Relaxed surfaces of VNiP (Pnma)

Miller indices refer to the conventional cell with roughly a = 5.8 Å, b = 3.5 Å, c = 6.8 Å. A slab's termination, or an adsorbate's site, needn't be the most stable one. Unless it was free, the lattice is the bulk crystal's, which may come from another functional.

A (110) slab (32 Ni, 32 P and 32 V atoms), relaxed in r2SCAN:
96
Lattice="9.6296 0 0 -0.0245 9.6482 0 0 0 26.6943" pbc="T T F"
P 4.9 3.54 7.34
P 0.073 8.364 7.34
Ni 2.983 2.526 7.814
Ni 7.785 7.35 7.814
V 0.69 0.924 8.094
V 5.493 5.748 8.094
V 5.293 1.355 8.35
V 0.466 6.179 8.35
Ni 6.782 3.474 8.571
P 1.811 4.17 8.647
Ni 1.955 8.298 8.571
P 6.613 8.994 8.647
P 3.053 0.561 8.713
P 7.855 5.385 8.713
Ni 7.776 1.278 9.158
Ni 2.949 6.102 9.158
V 9.21 3.573 9.568
V 4.383 8.397 9.568
V 4.218 3.751 9.707
V 9.02 8.575 9.707
Ni 1.883 2.323 10.015
Ni 6.686 7.147 10.015
P 6.136 2.313 10.325
P 1.309 7.137 10.325
P 9.588 1.222 10.374
P 4.761 6.046 10.374
Ni 4.123 1.23 10.662
Ni 8.926 6.054 10.662
V 6.64 4.597 10.977
V 1.813 9.421 10.977
V 1.645 4.781 11.13
V 6.448 9.605 11.13
Ni 7.96 2.279 11.579
Ni 3.133 7.103 11.579
P 3.106 2.895 11.787
P 7.908 7.719 11.787
P 9.027 4.2 11.898
P 4.199 9.024 11.898
Ni 4.166 4.823 12.169
Ni 8.969 9.647 12.169
V 0.861 2.312 12.506
V 5.664 7.136 12.506
V 5.463 2.505 12.663
V 0.636 7.329 12.663
Ni 3.166 1.003 13.024
Ni 7.969 5.828 13.024
P 7.368 1.03 13.329
P 2.54 5.854 13.329
P 6.058 4.76 13.365
P 1.231 9.584 13.365
Ni 0.629 4.786 13.67
Ni 5.432 9.61 13.67
V 7.962 3.285 14.031
V 3.135 8.109 14.031
V 2.935 3.477 14.188
V 7.737 8.302 14.188
Ni 9.259 0.967 14.526
Ni 4.432 5.791 14.526
P 4.399 1.59 14.796
P 9.201 6.414 14.796
P 0.69 2.895 14.907
P 5.492 7.719 14.907
Ni 5.465 3.511 15.116
Ni 0.638 8.335 15.116
V 2.15 1.009 15.565
V 6.953 5.833 15.565
V 6.785 1.192 15.717
V 1.958 6.016 15.717
Ni 9.302 4.559 16.032
Ni 4.475 9.383 16.032
P 3.837 4.567 16.321
P 8.639 9.391 16.321
P 7.289 3.476 16.369
P 2.462 8.3 16.369
Ni 1.912 3.466 16.68
Ni 6.715 8.29 16.68
V 9.207 2.038 16.987
V 4.38 6.862 16.987
V 4.215 2.217 17.127
V 9.017 7.041 17.127
Ni 5.649 4.511 17.536
Ni 0.822 9.335 17.536
P 5.57 0.405 17.981
P 1.985 1.619 18.047
P 0.743 5.229 17.981
P 6.787 6.443 18.047
Ni 6.643 2.316 18.124
Ni 1.816 7.14 18.124
V 8.132 4.435 18.345
V 3.305 9.259 18.345
V 7.932 0.041 18.6
V 3.105 4.865 18.6
Ni 0.813 3.263 18.881
Ni 5.615 8.087 18.881
P 8.526 2.249 19.355
P 3.699 7.073 19.355

A (013) slab (24 Ni, 24 P and 24 V atoms, net moment 3.6 μB), relaxed in r2SCAN:
72
Lattice="5.8499 0 0 0 12.5713 0 0 0 25.0041" pbc="T T F"
V 5.64 1.548 7.483
P 4.32 5.652 7.468
V 3.135 7.833 7.483
P 4.455 11.938 7.468
Ni 3.749 3.502 7.735
Ni 5.026 9.788 7.735
P 1.573 3.166 7.872
Ni 2.125 5.38 7.925
P 1.352 9.451 7.872
Ni 0.8 11.665 7.925
V 2.807 1.019 8.236
V 0.118 7.305 8.236
V 5.713 4.523 9.116
V 3.062 10.809 9.116
P 4.476 2.332 9.431
P 4.299 8.618 9.431
Ni 4.989 0.109 9.581
Ni 3.786 6.394 9.581
Ni 0.856 2.075 9.786
Ni 2.069 8.361 9.786
P 1.549 6.184 9.851
P 1.376 12.47 9.851
V 2.758 3.955 10.113
V 0.167 10.241 10.113
V 3.081 1.215 11.081
V 5.693 7.501 11.081
P 4.486 5.259 11.325
P 4.289 11.545 11.325
Ni 5.009 3.092 11.451
Ni 3.765 9.378 11.451
Ni 0.84 5.037 11.64
Ni 2.085 11.322 11.64
P 1.376 2.855 11.798
P 1.549 9.14 11.798
V 0.159 0.605 12.014
V 2.766 6.891 12.014
V 3.084 4.176 12.99
V 5.691 10.461 12.99
P 4.301 1.926 13.206
P 4.474 8.212 13.206
Ni 5.01 6.029 13.364
Ni 3.765 12.315 13.364
Ni 2.084 1.688 13.553
Ni 0.841 7.974 13.553
P 1.364 5.807 13.679
P 1.561 12.093 13.679
V 0.157 3.565 13.923
V 2.768 9.851 13.923
V 5.683 0.825 14.891
V 3.092 7.111 14.891
Ni 3.781 2.706 15.219
P 4.301 4.882 15.154
Ni 4.994 8.991 15.219
P 4.474 11.168 15.154
Ni 2.064 4.672 15.423
Ni 0.861 10.958 15.423
P 1.551 2.448 15.573
P 1.374 8.734 15.573
V 2.788 0.257 15.889
V 0.137 6.543 15.889
V 5.732 3.761 16.768
V 3.043 10.047 16.768
P 4.498 1.615 17.132
Ni 3.724 5.686 17.079
P 4.277 7.9 17.132
Ni 5.05 11.972 17.079
Ni 0.824 1.279 17.27
Ni 2.101 7.564 17.27
V 2.715 3.233 17.521
P 1.53 5.414 17.536
V 0.21 9.518 17.521
P 1.395 11.7 17.536

A (100) slab (16 Ni, 16 P and 16 V atoms), relaxed in r2SCAN:
48
Lattice="7.029 0 0 3.489 6.807 0 0 0 25.9405" pbc="T T F"
V 4.353 5.591 7.595
V 7.867 5.591 7.595
Ni 4.376 2.988 8.131
Ni 7.89 2.988 8.131
P 2.61 4.215 8.352
P 6.124 4.215 8.352
P 0.882 0.895 8.57
P 4.396 0.895 8.57
Ni 6.126 6.436 9.256
Ni 9.64 6.436 9.256
V 2.615 2.232 9.906
V 6.129 2.232 9.906
V 4.368 4.593 10.207
V 7.883 4.593 10.207
Ni 0.883 0.439 10.878
Ni 4.397 0.439 10.878
P 6.133 5.949 11.428
P 9.648 5.949 11.428
P 4.385 2.556 11.587
P 7.899 2.556 11.587
Ni 2.624 3.841 12.135
Ni 6.139 3.841 12.135
V 2.636 1.146 12.799
V 6.15 1.146 12.799
V 4.368 5.661 13.141
V 7.882 5.661 13.141
Ni 4.379 2.966 13.806
Ni 7.894 2.966 13.806
P 2.619 4.251 14.353
P 6.133 4.251 14.353
P 0.87 0.858 14.513
P 4.385 0.858 14.513
Ni 6.121 6.368 15.063
Ni 9.635 6.368 15.063
V 2.635 2.214 15.733
V 6.15 2.214 15.733
V 4.389 4.575 16.035
V 7.903 4.575 16.035
Ni 0.878 0.371 16.684
Ni 4.392 0.371 16.684
P 6.122 5.912 17.37
P 9.636 5.912 17.37
P 4.394 2.592 17.589
P 7.908 2.592 17.589
Ni 2.628 3.819 17.81
Ni 6.142 3.819 17.81
V 2.651 1.216 18.345
V 6.165 1.216 18.345

A (001) slab (16 Ni, 16 P and 16 V atoms), relaxed in r2SCAN:
48
Lattice="5.8499 0 0 0 7.029 0 0 0 27.067" pbc="T T F"
V 2.82 2.67 7.44
V 2.82 6.185 7.44
P 4.524 0.877 7.49
P 4.524 4.392 7.49
Ni 0.821 0.84 8.07
Ni 0.821 4.355 8.07
Ni 5.001 2.611 8.858
Ni 5.001 6.125 8.858
P 1.349 2.599 9.296
P 1.349 6.113 9.296
V 3.127 0.85 9.54
V 3.127 4.364 9.54
V 0.135 0.853 10.681
V 0.135 4.367 10.681
P 4.292 2.612 10.981
P 4.292 6.126 10.981
Ni 2.073 2.604 11.385
Ni 2.073 6.118 11.385
Ni 3.75 0.853 12.271
Ni 3.75 4.367 12.271
P 1.532 0.844 12.679
P 1.532 4.359 12.679
V 5.675 2.608 12.991
V 5.675 6.123 12.991
V 2.75 2.6 14.076
V 2.75 6.114 14.076
P 4.457 0.849 14.388
P 4.457 4.364 14.388
Ni 0.825 0.841 14.796
Ni 0.825 4.355 14.796
Ni 4.998 2.604 15.682
Ni 4.998 6.119 15.682
P 1.367 2.596 16.086
P 1.367 6.111 16.086
V 3.06 0.841 16.386
V 3.06 4.355 16.386
V 0.202 0.844 17.528
V 0.202 4.358 17.528
P 4.274 2.609 17.771
P 4.274 6.124 17.771
Ni 2.077 2.597 18.209
Ni 2.077 6.112 18.209
Ni 3.746 0.853 18.997
Ni 3.746 4.368 18.997
P 1.599 0.816 19.577
V 5.745 2.538 19.627
P 1.599 4.331 19.577
V 5.745 6.052 19.627

A (111) slab (32 Ni, 32 P and 32 V atoms, net moment 0.8 μB), relaxed in r2SCAN:
96
Lattice="7.6725 0 0 3.2431 13.2579 0 0 0 25.7866" pbc="T T F"
P 10.126 12.198 7.171
Ni 3.047 10.228 7.666
Ni 4.541 12.131 7.812
V 9.381 7.984 7.933
Ni 5.297 0.098 7.981
Ni 6.964 6.769 8.043
V 7.747 1.023 8.129
P 8.825 5.645 8.242
P 6.609 12.449 8.412
P 5.028 5.802 8.45
V 8.467 10.894 8.712
V 6.848 4.292 8.816
P 5.754 2.11 8.86
P 7.351 8.748 8.894
P 1.961 2.278 9.032
V 4.021 3.731 9.131
P 3.626 8.824 9.13
V 5.6 10.351 9.119
Ni 3.82 1.148 9.63
Ni 5.448 7.772 9.672
V 2.96 6.541 9.759
V 1.379 -0.001 9.932
Ni 1.586 4.326 10
Ni 3.212 11.023 10.012
Ni 7.697 2.306 10.305
Ni 9.319 8.924 10.287
V 6.279 0.073 10.39
V 7.883 6.619 10.415
Ni 7.052 12.079 10.635
Ni 5.421 5.445 10.668
P 8.953 10.979 11.12
P 7.311 4.337 11.168
V 5.244 2.853 11.287
P 3.44 4.523 11.255
V 6.894 9.485 11.289
P 5.075 11.154 11.255
V 2.401 2.339 11.612
V 4.036 8.967 11.616
P 4.178 0.693 11.802
P 5.816 7.316 11.821
P 1.98 7.442 11.892
P 0.346 0.841 11.955
Ni 3.842 6.396 12.428
Ni 5.473 13.027 12.452
V 1.417 5.133 12.591
V 3.032 11.773 12.588
Ni 7.652 2.861 12.813
Ni 9.3 9.489 12.794
Ni 6.045 0.836 12.992
Ni 7.693 7.464 12.974
V 6.255 5.191 13.195
V 7.883 11.809 13.199
Ni 5.443 10.555 13.334
Ni 3.831 3.929 13.359
P 7.327 9.483 13.832
P 5.692 2.882 13.895
P 1.856 3.009 13.965
P 3.495 9.631 13.984
V 3.636 1.358 14.17
V 5.272 7.985 14.175
V 0.779 0.84 14.498
P 4.232 5.802 14.531
V 2.429 7.472 14.5
P 5.841 12.429 14.531
P 8.034 5.987 14.618
P 9.635 12.603 14.666
Ni 2.252 4.88 15.118
Ni 3.863 11.504 15.151
V 7.462 3.705 15.372
V 9.066 10.252 15.397
Ni 6.026 1.4 15.5
Ni 7.648 8.019 15.482
Ni 6.086 5.999 15.786
Ni 7.703 12.56 15.775
V 6.294 10.326 15.855
V 4.713 3.784 16.027
Ni 2.225 2.553 16.115
Ni 3.852 9.177 16.157
P 4.047 1.5 16.656
V 3.652 6.594 16.655
V 5.316 13.232 16.667
P 5.712 8.046 16.755
P 7.994 1.577 16.893
P 9.591 8.214 16.926
V 8.497 6.032 16.971
V 10.121 12.688 17.075
P 2.645 4.523 17.336
P 4.307 11.134 17.374
P 6.52 4.68 17.545
Ni 8.38 3.556 17.743
V 7.598 9.301 17.658
Ni 10.048 10.227 17.806
V 5.964 2.341 17.854
Ni 6.375 11.452 17.974
Ni 4.625 0.096 18.12
P 8.462 11.384 18.616
